Relaxed point defects in InSiTe3 (P-31m)

Each is one defect in a periodic cell, named by the atoms that it adds and removes. Nearby atoms may have rearranged, and its site needn't be the most stable one. Unless it was free, the lattice is the bulk crystal's, which may come from another functional.

Si in place of one In atom (In9Si11Te30, atomic moments summing to 0.6 μB), relaxed in r2SCAN+rVV10:
50
Lattice="-3.5382 -6.1283 7.2124 -10.6146 6.1283 0 -10.6146 -6.1283 -7.2124" pbc="T T T"
Si -10.601 -6.102 -6.066
Te -11.739 -3.966 -5.363
Te -15.337 -2.081 -5.314
Te -18.811 -0.005 -5.332
Te -13.024 -10.09 -1.851
Te -16.393 -8.201 -1.853
Te -20.081 -6.144 -1.906
Te -16.51 -4.053 -1.91
Te -9.454 -4.07 -1.911
Te -20.028 -2.087 -1.9
Te -12.95 -2.111 -1.9
Te -5.9 -2.099 -1.912
Te -16.555 -0.008 -1.885
Te -9.467 0.006 -1.887
Te -12.959 2.047 -1.908
Te -13.067 -6.221 -1.843
Si -10.642 -6.153 -1.152
Si -17.673 -6.138 -1.157
Si -7.06 -0.002 -1.156
Si -14.15 -0.03 -1.149
In -17.655 -10.203 -0.005
Si -14.151 -8.174 -0.01
In -21.232 -4.084 -0.008
In -14.151 -4.111 0.008
In -7.087 -4.102 0.007
In -17.69 -2.056 0.007
In -3.54 -2.067 -0.003
In -10.605 -2.045 0.008
In -10.6 2.056 0
Si -17.669 -6.144 1.15
Si -10.638 -6.141 1.154
Si -14.141 -0.019 1.162
Si -7.047 0.004 1.155
Te -11.895 -8.209 1.843
Te -15.243 -6.234 1.838
Te -8.235 -6.16 1.902
Te -18.863 -4.06 1.912
Te -4.734 -4.071 1.909
Te -11.795 -4.044 1.911
Te -15.336 -2.099 1.911
Te -8.232 -2.076 1.914
Te -11.741 0.013 1.907
Te -4.639 -0.001 1.887
Te -8.252 2.078 1.909
Te -11.788 4.075 1.908
Te -5.949 -6.147 5.311
Te -9.417 -4.047 5.302
Te -12.957 -2.045 5.298
Si -14.164 0.028 6.053
In -10.611 -2.048 7.204

Si in place of one In atom (In9Si11Te30, charge +1), relaxed in HSE06:
50
Lattice="-3.5382 -6.1283 7.2124 -10.6146 6.1283 0 -10.6146 -6.1283 -7.2124" pbc="T T T"
Si -10.583 -6.077 -6.082
Te -11.698 -3.894 -5.462
Te -18.797 0.01 -5.362
Te -15.33 -2.1 -5.344
Te -20.042 -6.174 -1.898
Te -9.488 -4.081 -1.894
Te -16.49 -4.041 -1.887
Te -20.027 -2.098 -1.869
Te -12.938 -2.08 -1.879
Te -5.921 -2.098 -1.901
Te -16.559 0.005 -1.864
Te -9.475 0.017 -1.861
Te -12.958 2.055 -1.893
Te -13.068 -10.008 -1.775
Te -16.308 -8.189 -1.78
Te -13.099 -6.298 -1.751
Si -17.642 -6.129 -1.154
Si -7.069 -0.001 -1.158
Si -10.646 -6.168 -1.143
Si -14.156 -0.013 -1.142
Si -14.156 -8.181 -0.01
In -21.165 -4.109 -0.004
In -14.146 -4.051 -0.001
In -7.098 -4.098 0.013
In -3.551 -2.075 -0.018
In -17.678 -2.032 0.007
In -10.602 -2.026 0.019
In -10.603 2.076 -0.008
In -7.084 4.07 -0.009
Si -17.651 -6.175 1.142
Si -7.055 0.009 1.143
Si -10.658 -6.133 1.152
Si -14.136 -0.009 1.16
Te -15.193 -6.306 1.747
Te -11.981 -8.198 1.755
Te -8.267 -6.174 1.899
Te -18.802 -4.077 1.903
Te -4.735 -4.067 1.881
Te -11.817 -4.038 1.882
Te -15.342 -2.079 1.903
Te -8.231 -2.072 1.896
Te -11.742 0.038 1.889
Te -4.647 -0.017 1.855
Te -8.258 2.08 1.887
Te -11.785 4.119 1.883
Te -5.961 -6.131 5.332
Te -9.443 -4.04 5.304
Te -12.956 -1.993 5.298
Si -14.179 0.06 6.047
In -7.1 -4.099 7.189

Si in place of one In atom (In9Si11Te30, atomic moments summing to 0.6 μB), relaxed in HSE06:
50
Lattice="-3.5382 -6.1283 7.2124 -10.6146 6.1283 0 -10.6146 -6.1283 -7.2124" pbc="T T T"
Si -10.601 -6.095 -6.069
Te -11.728 -3.956 -5.389
Te -15.336 -2.091 -5.329
Te -18.817 -0.003 -5.348
Te -20.073 -6.14 -1.882
Te -9.453 -4.074 -1.89
Te -16.504 -4.046 -1.896
Te -20.037 -2.078 -1.881
Te -12.957 -2.093 -1.87
Te -5.896 -2.088 -1.887
Te -16.556 -0.006 -1.869
Te -9.468 0.007 -1.866
Te -12.962 2.055 -1.887
Te -13.042 -10.084 -1.817
Te -16.381 -8.182 -1.811
Te -13.068 -6.243 -1.828
Si -17.669 -6.128 -1.152
Si -7.065 0.002 -1.153
Si -10.65 -6.149 -1.149
Si -14.155 -0.017 -1.144
In -17.652 -10.202 -0.004
Si -14.15 -8.174 -0.007
In -21.237 -4.077 -0.005
In -14.143 -4.121 0.001
In -7.084 -4.1 0.006
In -17.694 -2.054 0.006
In -3.538 -2.065 -0.004
In -10.607 -2.049 0.01
In -10.6 2.056 -0.001
Si -17.666 -6.159 1.145
Si -10.635 -6.149 1.149
Si -7.05 -0.006 1.148
Si -14.135 -0.025 1.157
Te -11.912 -8.201 1.818
Te -15.244 -6.247 1.802
Te -8.235 -6.152 1.888
Te -18.857 -4.077 1.882
Te -11.791 -4.056 1.89
Te -4.727 -4.081 1.88
Te -15.33 -2.102 1.89
Te -8.239 -2.081 1.896
Te -11.738 0.003 1.886
Te -4.647 -0.007 1.865
Te -8.252 2.063 1.887
Te -11.784 4.08 1.884
Te -5.944 -6.14 5.335
Te -9.418 -4.048 5.321
Te -12.958 -2.042 5.317
Si -14.163 0.028 6.06
In -10.612 -2.049 7.206

Si in place of one In atom (In9Si11Te30, charge -1), relaxed in HSE06:
50
Lattice="-3.5382 -6.1283 7.2124 -10.6146 6.1283 0 -10.6146 -6.1283 -7.2124" pbc="T T T"
Si -10.605 -6.096 -6.064
Te -11.749 -4.006 -5.309
Te -15.328 -2.064 -5.326
Te -18.823 -0.002 -5.343
Te -12.99 -10.14 -1.888
Te -16.453 -8.178 -1.874
Te -13.031 -6.166 -1.909
Te -20.086 -6.097 -1.877
Te -9.415 -4.06 -1.898
Te -16.508 -4.047 -1.903
Te -20.033 -2.052 -1.899
Te -12.964 -2.093 -1.88
Te -5.861 -2.064 -1.879
Te -16.54 0 -1.878
Te -9.45 0.011 -1.88
Te -12.956 2.073 -1.879
Si -17.68 -6.128 -1.152
Si -10.646 -6.125 -1.167
Si -14.141 -0.008 -1.151
Si -7.052 0.017 -1.153
In -17.585 -10.161 0.009
In -21.208 -8.152 -0.013
Si -14.146 -8.164 -0.002
In -14.131 -4.175 -0.005
In -7.06 -4.087 -0.007
In -21.285 -4.039 -0.015
In -17.693 -2.067 -0.003
In -10.605 -2.057 -0.015
In -3.518 -2.042 0.012
In -10.587 2.047 0.008
Si -10.612 -6.157 1.133
Si -17.66 -6.126 1.146
Si -14.128 -0.024 1.149
Si -7.036 -0.01 1.147
Te -11.831 -8.2 1.877
Te -15.274 -6.172 1.873
Te -8.201 -6.131 1.854
Te -18.895 -4.064 1.864
Te -11.759 -4.063 1.882
Te -4.715 -4.08 1.883
Te -15.308 -2.108 1.868
Te -8.245 -2.076 1.883
Te -11.727 -0.02 1.876
Te -4.638 0.015 1.875
Te -8.234 2.059 1.883
Te -11.773 4.063 1.887
Te -5.915 -6.135 5.338
Te -9.39 -4.042 5.33
Te -12.953 -2.071 5.335
Si -14.133 0.026 6.063

One interstitial In atom (In11Si10Te30, charge +3), relaxed in r2SCAN+rVV10:
51
Lattice="-3.5382 -6.1283 7.2124 -10.6146 6.1283 0 -10.6146 -6.1283 -7.2124" pbc="T T T"
Si -10.607 -6.054 -6.011
Te -18.753 0.009 -5.421
Te -11.787 -3.977 -5.292
Te -15.369 -2.122 -5.331
In -7.177 -4.027 -3.603
Te -13.049 -10.167 -1.971
Te -16.618 -8.232 -2.01
Te -20.098 -6.166 -1.964
Te -19.939 -2.057 -1.98
Te -13.015 -6.127 -1.926
Te -16.52 -4.039 -1.902
Te -12.942 -2.05 -1.874
Te -9.552 -0.049 -1.935
Te -12.958 2.137 -1.877
Te -9.466 -4.03 -1.786
Te -5.875 -2.125 -1.826
Te -16.543 0.019 -1.792
Si -10.614 -6.197 -1.181
Si -17.715 -6.124 -1.182
Si -7.159 -0.027 -1.228
Si -14.094 0.049 -1.125
In -14.362 -8.193 -0.186
In -21.258 -4.094 -0.25
In -14.142 -4.09 -0.02
In -17.7 -2.069 0.015
In -3.53 1.994 -0.001
In -10.572 2.067 -0.009
In -7.063 -4.064 0.237
In -3.315 -2.082 0.208
In -10.702 -1.866 0.15
Si -17.683 -6.21 1.131
Si -10.551 -6.106 1.14
Si -7.063 -0.01 1.089
Si -14.162 0.022 1.189
Te -11.823 -8.212 1.728
Te -15.271 -6.168 1.832
Te -8.217 2.097 1.832
Te -18.844 -4.092 1.879
Te -11.802 -4.061 1.897
Te -15.318 -2.088 1.903
Te -8.308 -2.023 1.942
Te -4.673 -0.019 1.873
Te -8.191 -6.227 1.96
Te -4.701 -4.022 1.991
Te -11.776 0.118 1.974
Te -11.652 4.076 2.026
Te -9.396 -4.176 5.169
Te -12.94 -2.077 5.32
Te -5.94 -6.185 5.39
Si -14.141 -0.005 6.1
In -10.474 -2.213 7.033

One interstitial In atom (In11Si10Te30, charge +1), relaxed in r2SCAN+rVV10:
51
Lattice="-3.5382 -6.1283 7.2124 -10.6146 6.1283 0 -10.6146 -6.1283 -7.2124" pbc="T T T"
Si -10.627 -6.121 -6.132
Te -11.81 -4.053 -5.365
Te -15.199 -2.121 -5.428
Te -18.824 0.121 -5.399
In -17.615 -2.066 -3.647
Te -12.969 -10.107 -1.955
Te -16.432 -8.128 -1.977
Te -20.062 -6.02 -1.954
Te -9.465 0.006 -1.976
Te -13.027 2.085 -1.996
Te -9.398 -3.994 -1.875
Te -12.968 -2.085 -1.894
Te -5.895 -2.07 -1.919
Te -20.109 -2.032 -1.864
Te -13.002 -6.057 -1.819
Te -16.358 -4.049 -1.783
Te -16.576 0.123 -1.781
Si -17.682 -6.104 -1.174
Si -14.134 -0.001 -1.151
Si -7.064 0.037 -1.223
Si -10.607 -6.029 -1.09
In -10.684 2.088 -0.218
In -14.136 -8.147 0.015
In -21.223 -4.018 -0.025
In -10.598 -1.976 -0.015
In -3.537 -2.017 -0.039
In -7.098 -3.971 0.136
In -17.655 -2.006 0.126
In -14.012 -4.056 0.194
Si -17.653 -6.063 1.142
Si -7.002 0.055 1.091
Si -10.574 -6.094 1.222
Si -14.128 0.06 1.159
Te -11.708 0.087 1.828
Te -4.614 0.081 1.832
Te -8.347 2.079 1.759
Te -11.763 4.048 1.834
Te -11.788 -8.167 1.944
Te -15.276 -6.137 1.944
Te -18.896 -4.04 1.934
Te -4.678 -3.973 1.921
Te -8.234 -1.96 1.928
Te -8.176 -6.084 1.966
Te -11.704 -3.981 1.995
Te -15.277 -2.03 1.961
Te -5.907 -6.161 5.219
Te -9.393 -4.025 5.213
Te -12.936 -2.027 5.202
Si -14.123 0.047 5.981
In -6.997 -4.115 7.008
In -10.599 -1.997 7.048

One interstitial In atom (In11Si10Te30, charge +2, atomic moments summing to 0.6 μB), relaxed in r2SCAN+rVV10:
51
Lattice="-3.5382 -6.1283 7.2124 -10.6146 6.1283 0 -10.6146 -6.1283 -7.2124" pbc="T T T"
Si -10.641 -6.128 -6.121
Te -11.809 -4.045 -5.363
Te -15.236 -2.092 -5.435
Te -18.823 0.072 -5.416
In -17.598 -2.062 -3.633
Te -16.451 -8.144 -1.95
Te -20.079 -6.016 -1.962
Te -13.048 2.085 -2.018
Te -12.963 -10.115 -1.938
Te -9.387 -3.984 -1.891
Te -12.956 -2.101 -1.914
Te -5.899 -2.063 -1.895
Te -20.081 -2.014 -1.881
Te -9.462 0.034 -1.939
Te -13.009 -6.05 -1.835
Te -16.412 -4.036 -1.775
Te -16.581 0.086 -1.796
Si -17.707 -6.114 -1.167
Si -14.128 -0.018 -1.183
Si -7.064 0.041 -1.178
Si -10.605 -6.017 -1.116
In -10.734 2.107 -0.215
In -14.134 -8.136 0.01
In -21.204 -4.025 -0.03
In -10.59 -1.968 -0.016
In -3.542 -2.022 -0.036
In -7.134 -3.937 0.132
In -13.97 -4.034 0.183
In -17.646 -1.997 0.169
Si -17.659 -6.045 1.15
Si -14.126 0.056 1.129
Si -6.983 0.054 1.137
Si -10.567 -6.1 1.197
Te -11.709 0.092 1.817
Te -8.3 2.111 1.778
Te -11.772 4.037 1.842
Te -11.776 -8.179 1.915
Te -15.269 -6.112 1.926
Te -18.923 -4.035 1.939
Te -4.692 -3.987 1.897
Te -4.592 0.083 1.86
Te -8.174 -6.069 1.955
Te -11.684 -3.988 1.99
Te -15.255 -2.034 1.954
Te -8.241 -1.946 1.962
Te -5.898 -6.18 5.207
Te -9.375 -4.045 5.227
Te -12.944 -2.039 5.207
Si -14.123 0.037 5.991
In -6.98 -4.167 7.016
In -10.599 -2.018 7.015

One interstitial In atom (In11Si10Te30, charge +3), relaxed in HSE06:
51
Lattice="-3.5382 -6.1283 7.2124 -10.6146 6.1283 0 -10.6146 -6.1283 -7.2124" pbc="T T T"
Si -10.614 -6.044 -6
Te -15.373 -2.134 -5.355
Te -18.765 0.033 -5.436
Te -11.802 -3.97 -5.308
In -7.188 -4.02 -3.606
Te -13.055 -10.171 -1.95
Te -16.639 -8.218 -1.995
Te -19.945 -2.063 -1.964
Te -20.091 -6.176 -1.948
Te -13.014 -6.134 -1.893
Te -16.525 -4.03 -1.872
Te -12.931 -2.049 -1.856
Te -9.563 -0.045 -1.914
Te -12.96 2.148 -1.855
Te -9.456 -4.048 -1.763
Te -5.889 -2.128 -1.814
Te -16.536 0.049 -1.776
Si -10.613 -6.205 -1.176
Si -17.718 -6.114 -1.165
Si -7.168 -0.03 -1.237
Si -14.088 0.051 -1.134
In -21.257 -4.098 -0.263
In -14.38 -8.196 -0.184
In -14.14 -4.09 -0.018
In -17.706 -2.063 0.014
In -3.528 1.993 -0.005
In -10.573 2.065 -0.009
In -7.055 -4.057 0.246
In -3.292 -2.086 0.219
In -10.705 -1.853 0.15
Si -17.683 -6.219 1.139
Si -10.538 -6.099 1.135
Si -7.06 -0.018 1.071
Si -14.165 0.014 1.171
Te -11.796 -8.209 1.703
Te -15.271 -6.176 1.818
Te -4.674 -0.029 1.842
Te -8.212 2.085 1.802
Te -8.18 -6.218 1.937
Te -18.862 -4.109 1.857
Te -11.794 -4.06 1.869
Te -15.33 -2.087 1.875
Te -8.31 -2.015 1.926
Te -4.685 -4.031 1.973
Te -11.79 0.12 1.964
Te -11.633 4.076 2.02
Te -9.384 -4.193 5.179
Te -5.935 -6.188 5.411
Te -12.937 -2.063 5.355
Si -14.144 -0.002 6.12
In -10.463 -2.231 7.024

One interstitial In atom (In11Si10Te30, charge +2, atomic moments summing to 0.7 μB), relaxed in HSE06:
51
Lattice="-3.5382 -6.1283 7.2124 -10.6146 6.1283 0 -10.6146 -6.1283 -7.2124" pbc="T T T"
Si -10.648 -6.127 -6.119
Te -15.238 -2.078 -5.458
Te -11.823 -4.047 -5.383
Te -18.833 0.054 -5.44
In -17.593 -2.065 -3.633
Te -13.058 2.094 -2.007
Te -12.957 -10.119 -1.919
Te -16.459 -8.141 -1.923
Te -20.083 -6.022 -1.945
Te -9.384 -3.975 -1.872
Te -12.953 -2.098 -1.9
Te -5.901 -2.057 -1.879
Te -20.071 -1.998 -1.856
Te -9.455 0.039 -1.912
Te -13.011 -6.045 -1.823
Te -16.419 -4.04 -1.753
Te -16.568 0.076 -1.771
Si -17.715 -6.113 -1.163
Si -14.12 -0.016 -1.184
Si -7.062 0.042 -1.165
Si -10.609 -6.009 -1.122
In -10.747 2.108 -0.213
In -14.134 -8.139 0.007
In -21.203 -4.025 -0.028
In -10.594 -1.968 -0.015
In -3.546 -2.023 -0.035
In -7.135 -3.928 0.132
In -13.954 -4.035 0.173
In -17.646 -1.998 0.181
Si -17.658 -6.038 1.144
Si -14.118 0.05 1.118
Si -6.978 0.048 1.14
Si -10.57 -6.101 1.181
Te -11.707 0.089 1.803
Te -4.588 0.077 1.847
Te -8.291 2.104 1.756
Te -11.775 4.035 1.825
Te -11.771 -8.178 1.892
Te -15.271 -6.111 1.895
Te -8.185 -6.063 1.936
Te -18.918 -4.032 1.927
Te -4.691 -4.004 1.873
Te -15.25 -2.033 1.935
Te -11.669 -3.993 1.98
Te -8.254 -1.941 1.952
Te -5.887 -6.183 5.222
Te -9.38 -4.049 5.243
Te -12.956 -2.036 5.226
Si -14.121 0.041 6.003
In -6.98 -4.176 7.022
In -10.601 -2.022 7.007

One interstitial In atom (In11Si10Te30, charge +1), relaxed in HSE06:
51
Lattice="-3.5382 -6.1283 7.2124 -10.6146 6.1283 0 -10.6146 -6.1283 -7.2124" pbc="T T T"
Si -10.637 -6.114 -6.135
Te -15.193 -2.116 -5.456
Te -11.824 -4.051 -5.382
Te -18.835 0.112 -5.434
In -17.616 -2.063 -3.641
Te -16.431 -8.121 -1.954
Te -9.456 0.008 -1.96
Te -13.035 2.098 -1.98
Te -12.971 -10.111 -1.944
Te -20.065 -6.03 -1.935
Te -9.398 -3.992 -1.86
Te -12.967 -2.079 -1.881
Te -5.892 -2.066 -1.906
Te -13.008 -6.053 -1.807
Te -16.353 -4.062 -1.758
Te -20.107 -2.018 -1.833
Te -16.561 0.133 -1.753
Si -17.687 -6.105 -1.166
Si -7.061 0.035 -1.217
Si -10.617 -6.021 -1.089
Si -14.123 0.005 -1.148
In -10.689 2.085 -0.21
In -14.13 -8.152 0.013
In -21.223 -4.015 -0.021
In -10.603 -1.976 -0.017
In -3.542 -2.012 -0.037
In -7.097 -3.964 0.133
In -17.654 -2.009 0.13
In -14.005 -4.058 0.187
Si -17.649 -6.062 1.138
Si -6.998 0.041 1.087
Si -10.581 -6.095 1.213
Si -14.118 0.057 1.153
Te -8.344 2.06 1.729
Te -11.703 0.084 1.817
Te -4.613 0.078 1.821
Te -11.765 4.051 1.817
Te -11.788 -8.164 1.932
Te -15.275 -6.147 1.92
Te -8.186 -6.082 1.943
Te -18.887 -4.041 1.92
Te -4.671 -3.984 1.904
Te -15.275 -2.022 1.943
Te -8.249 -1.959 1.914
Te -11.695 -3.984 1.987
Te -5.901 -6.163 5.228
Te -9.401 -4.027 5.226
Te -12.943 -2.023 5.226
Si -14.126 0.051 5.988
In -6.994 -4.118 7.009
In -10.595 -2.006 7.049

One In vacancy (In9Si10Te30, charge +1), relaxed in HSE06:
49
Lattice="-3.5382 -6.1283 7.2124 -10.6146 6.1283 0 -10.6146 -6.1283 -7.2124" pbc="T T T"
In -14.283 -4.156 -6.979
Si -10.558 -6.275 -5.925
Te -15.375 -2.052 -5.288
Te -18.752 -0.01 -5.317
Te -11.808 -4.383 -4.723
Te -12.746 -5.911 -2.604
Te -19.981 -2.098 -1.975
Te -12.951 -1.974 -1.953
Te -13.003 -10.204 -1.94
Te -20.103 -6.142 -1.945
Te -16.557 -4.012 -1.904
Te -9.288 -3.969 -1.915
Te -9.417 0.005 -1.921
Te -12.967 2.097 -1.884
Te -5.828 -2.071 -1.836
Te -16.572 0.003 -1.847
Si -10.507 -6.081 -1.376
Te -15.965 -7.936 -1.152
Si -17.767 -6.061 -1.123
Si -14.182 0.05 -1.132
Si -7.037 0 -1.134
In -21.416 -3.989 -0.081
In -14.234 -3.872 -0.131
In -7.029 -4.086 0.049
In -17.788 -2.013 0.036
In -10.597 -2.043 -0.048
In -10.59 1.989 -0.049
In -3.539 -2.077 0.064
Si -10.73 -6.192 0.938
Te -15.24 -6.642 1.182
Si -17.779 -6.079 1.16
Si -14.134 -0.036 1.169
Si -7.133 -0.016 1.166
Te -11.942 -4.118 1.67
Te -11.814 -8.217 1.822
Te -8.355 -6.086 1.798
Te -11.724 -0.08 1.845
Te -15.401 -2.086 1.897
Te -8.28 -2.107 1.901
Te -8.283 2.073 1.891
Te -11.765 3.885 1.89
Te -4.717 -4.106 1.953
Te -18.891 -4.034 1.976
Te -4.767 -0.098 1.988
Te -9.395 -4.016 5.386
Te -13.04 -2.036 5.361
Te -5.962 -5.991 5.544
Si -14.146 0.078 6.188
In -10.682 -2.027 7.188

One In vacancy (In9Si10Te30, atomic moments summing to 0.6 μB), relaxed in HSE06:
49
Lattice="-3.5382 -6.1283 7.2124 -10.6146 6.1283 0 -10.6146 -6.1283 -7.2124" pbc="T T T"
In -14.094 -4.153 -6.925
Si -10.607 -6.194 -6.002
Te -15.407 -2.038 -5.292
Te -18.805 0.006 -5.346
Te -11.815 -4.244 -4.985
Te -12.868 -5.994 -2.247
Te -13.025 -10.204 -1.969
Te -12.92 -1.964 -2.012
Te -20.153 -6.121 -1.949
Te -16.589 -3.994 -1.929
Te -9.347 -4.006 -1.897
Te -20.025 -2.077 -1.911
Te -16.572 0.012 -1.864
Te -9.406 0.006 -1.889
Te -12.958 2.1 -1.886
Te -5.833 -2.058 -1.829
Te -16.041 -7.914 -1.192
Si -10.575 -6.091 -1.242
Si -14.17 0.036 -1.173
Si -17.817 -6.024 -1.143
Si -7.023 0.021 -1.11
In -14.078 -4.075 -0.293
In -21.484 -3.951 -0.055
In -7.036 -4.081 0.032
In -10.61 -2.064 -0.037
In -17.752 -2.029 0.038
In -10.601 2.003 -0.02
In -3.53 -2.053 0.057
Si -10.663 -6.175 1.071
Si -17.826 -6.07 1.141
Si -14.14 -0.073 1.125
Te -15.296 -6.65 1.151
Si -7.107 -0.012 1.19
Te -8.263 -6.086 1.841
Te -11.906 -4.106 1.753
Te -15.324 -2.185 1.788
Te -11.737 -0.076 1.832
Te -11.809 -8.189 1.902
Te -4.704 -4.133 1.923
Te -8.263 -2.105 1.905
Te -8.289 2.069 1.904
Te -11.781 3.959 1.895
Te -18.909 -4.018 1.969
Te -4.742 -0.088 2.009
Te -9.331 -4.021 5.439
Te -13.019 -2.079 5.354
Te -5.96 -6.035 5.46
Si -14.15 0.041 6.11
In -10.662 -2.024 7.191

One In vacancy (In9Si10Te30, charge -1), relaxed in HSE06:
49
Lattice="-3.5382 -6.1283 7.2124 -10.6146 6.1283 0 -10.6146 -6.1283 -7.2124" pbc="T T T"
In -14.027 -4.142 -6.956
Si -10.639 -6.14 -6.085
Te -18.841 0.032 -5.398
Te -15.452 -2.041 -5.307
Te -11.733 -4.11 -5.233
Te -13.059 -10.216 -2.05
Te -12.927 -6.158 -1.987
Te -20.197 -6.097 -1.967
Te -12.921 -2.026 -2.018
Te -16.608 -3.968 -1.909
Te -9.357 -4.035 -1.869
Te -16.565 0.005 -1.858
Te -9.388 -0.007 -1.876
Te -12.947 2.06 -1.898
Te -20.052 -2.065 -1.845
Te -5.816 -2.058 -1.828
Te -16.124 -7.857 -1.208
Si -10.617 -6.091 -1.154
Si -14.153 -0.01 -1.193
Si -17.88 -5.972 -1.138
Si -7.002 0.022 -1.098
In -14.043 -4.164 -0.262
In -21.617 -3.878 -0.053
In -7.031 -4.082 0.025
In -10.615 -2.093 -0.028
In -3.503 -2.032 0.038
In -10.596 2.005 -0.023
In -17.755 -2.047 0.065
Si -17.898 -6.054 1.149
Si -14.123 -0.092 1.106
Te -15.388 -6.643 1.161
Si -10.604 -6.16 1.155
Si -7.065 -0.004 1.203
Te -11.851 -4.092 1.829
Te -15.291 -2.209 1.778
Te -11.724 -0.084 1.825
Te -8.193 -6.076 1.886
Te -4.678 -4.142 1.896
Te -8.227 -2.097 1.909
Te -8.285 2.066 1.898
Te -11.765 3.99 1.857
Te -11.789 -8.151 1.989
Te -18.939 -3.998 2.001
Te -4.696 -0.061 2.011
Te -12.993 -2.122 5.317
Te -5.948 -6.082 5.38
Te -9.305 -4.028 5.443
Si -14.14 0.004 6.031
In -10.656 -2.005 7.175

One In vacancy (In9Si10Te30, charge -2, atomic moments summing to 0.6 μB), relaxed in HSE06:
49
Lattice="-3.5382 -6.1283 7.2124 -10.6146 6.1283 0 -10.6146 -6.1283 -7.2124" pbc="T T T"
Si -10.617 -6.187 -6.026
Te -15.311 -2.047 -5.343
Te -18.833 -0.029 -5.321
Te -11.811 -4.193 -5.105
Te -12.947 -6.019 -2.118
Te -13.027 -10.207 -1.914
Te -16.458 -8.125 -1.924
Te -16.533 -4.068 -1.884
Te -9.389 -4.04 -1.907
Te -20.053 -2.066 -1.912
Te -12.994 -2.104 -1.88
Te -5.862 -2.057 -1.878
Te -16.551 -0.007 -1.872
Te -9.457 -0.003 -1.891
Te -12.989 2.086 -1.867
Te -20.144 -6.043 -1.843
Si -17.732 -6.152 -1.158
Si -10.615 -6.108 -1.196
Si -14.153 -0.012 -1.153
Si -7.057 0.027 -1.155
In -17.444 -10.046 0.001
In -21.191 -8.142 -0.028
In -14.194 -4.323 0.007
In -7.05 -4.074 -0.004
In -21.447 -3.97 0.004
In -17.721 -2.089 0.009
In -10.635 -2.071 -0.035
In -3.536 -2.028 0.045
In -10.606 2.01 0.001
Si -10.63 -6.171 1.114
Si -17.667 -6.077 1.149
Si -14.16 -0.036 1.147
Si -7.05 -0.004 1.145
Te -8.214 -6.104 1.819
Te -18.981 -4.053 1.839
Te -11.805 -4.076 1.832
Te -11.83 -8.163 1.92
Te -15.318 -6.174 1.907
Te -4.718 -4.082 1.91
Te -15.326 -2.122 1.867
Te -8.258 -2.072 1.869
Te -11.753 -0.052 1.862
Te -4.656 0.047 1.864
Te -8.245 2.067 1.878
Te -11.791 3.979 1.912
Te -9.374 -4.045 5.339
Te -5.926 -6.12 5.397
Te -12.983 -2.115 5.366
Si -14.129 0 6.091

One In vacancy (In9Si10Te30, charge -3), relaxed in HSE06:
49
Lattice="-3.5382 -6.1283 7.2124 -10.6146 6.1283 0 -10.6146 -6.1283 -7.2124" pbc="T T T"
Si -10.654 -6.129 -6.063
Te -15.319 -2.044 -5.365
Te -18.865 -0.012 -5.357
Te -11.733 -4.064 -5.278
Te -13.037 -10.207 -1.985
Te -16.537 -8.118 -1.999
Te -13.002 -6.206 -1.903
Te -20.171 -6.025 -1.856
Te -16.532 -4.074 -1.867
Te -9.399 -4.05 -1.901
Te -12.995 -2.134 -1.885
Te -20.068 -2.037 -1.882
Te -5.854 -2.04 -1.872
Te -16.538 -0.015 -1.867
Te -9.465 -0.005 -1.89
Te -12.995 2.081 -1.863
Si -17.758 -6.146 -1.159
Si -10.661 -6.097 -1.155
Si -14.137 -0.033 -1.157
Si -7.066 0.035 -1.149
In -17.386 -10.032 -0.017
In -21.193 -8.128 -0.033
In -14.155 -4.402 0.02
In -7.061 -4.076 -0.021
In -21.503 -3.937 -0.016
In -17.721 -2.109 0.022
In -10.643 -2.089 -0.033
In -10.612 2.022 0.008
In -3.528 -2 0.052
Si -17.678 -6.069 1.149
Si -14.159 -0.042 1.143
Si -10.585 -6.176 1.151
Si -7.03 -0.009 1.15
Te -8.163 -6.101 1.844
Te -19.001 -4.054 1.846
Te -11.77 -4.085 1.873
Te -4.723 -4.085 1.897
Te -15.298 -2.143 1.854
Te -8.26 -2.07 1.87
Te -11.752 -0.054 1.863
Te -4.639 0.074 1.878
Te -8.24 2.055 1.875
Te -11.781 4.003 1.902
Te -11.788 -8.153 1.978
Te -15.353 -6.164 1.97
Te -9.367 -4.048 5.345
Te -5.912 -6.14 5.36
Te -12.973 -2.13 5.352
Si -14.115 0 6.055

One In vacancy (In9Si10Te30, charge +3), relaxed in HSE06:
49
Lattice="-3.5382 -6.1283 7.2124 -10.6146 6.1283 0 -10.6146 -6.1283 -7.2124" pbc="T T T"
In -14.242 -4.186 -6.889
Si -10.515 -6.181 -6.076
Te -18.708 0.043 -5.463
Te -15.376 -2.08 -5.221
Te -11.789 -4.317 -4.847
Te -12.735 -5.85 -2.748
Te -9.131 -4.101 -2.178
Te -19.86 -2.104 -2.135
Te -19.942 -6.26 -1.949
Te -9.461 0.051 -1.914
Te -16.473 -4.021 -1.842
Te -5.875 -2.089 -1.811
Te -12.954 -1.958 -1.741
Te -16.432 -0.022 -1.741
Te -12.967 2.106 -1.686
Si -10.485 -6.12 -1.583
Si -7.068 0 -1.144
Si -17.634 -6.083 -1.042
Te -15.786 -7.898 -0.919
Si -14.108 0.071 -0.818
In -10.391 -2.295 -0.381
In -21.042 -4.065 -0.208
In -10.499 2.159 -0.077
In -7.089 -4.13 0.047
In -17.766 -1.986 0.024
In -7.108 4.026 0.035
In -14.326 -3.811 0.091
In -3.622 -2.031 0.127
Si -10.79 -6.242 0.714
Si -17.802 -6.092 1.24
Si -7.21 -0.04 1.154
Te -12.042 -8.315 1.26
Te -15.266 -6.527 1.422
Si -14.315 0.056 1.497
Te -11.875 -4.137 1.56
Te -8.488 -6.148 1.741
Te -8.507 -2.077 1.832
Te -11.727 3.992 1.822
Te -8.358 2.037 1.922
Te -18.911 -4 1.971
Te -4.954 -3.987 2.047
Te -4.86 -0.112 2.042
Te -15.53 -2.068 2.087
Te -12.059 0.242 2.649
Te -12.872 1.829 4.787
Te -12.965 -2.088 5.273
Te -9.377 -4.027 5.437
Te -6.016 -5.971 5.498
Si -14.178 -0.015 6.015
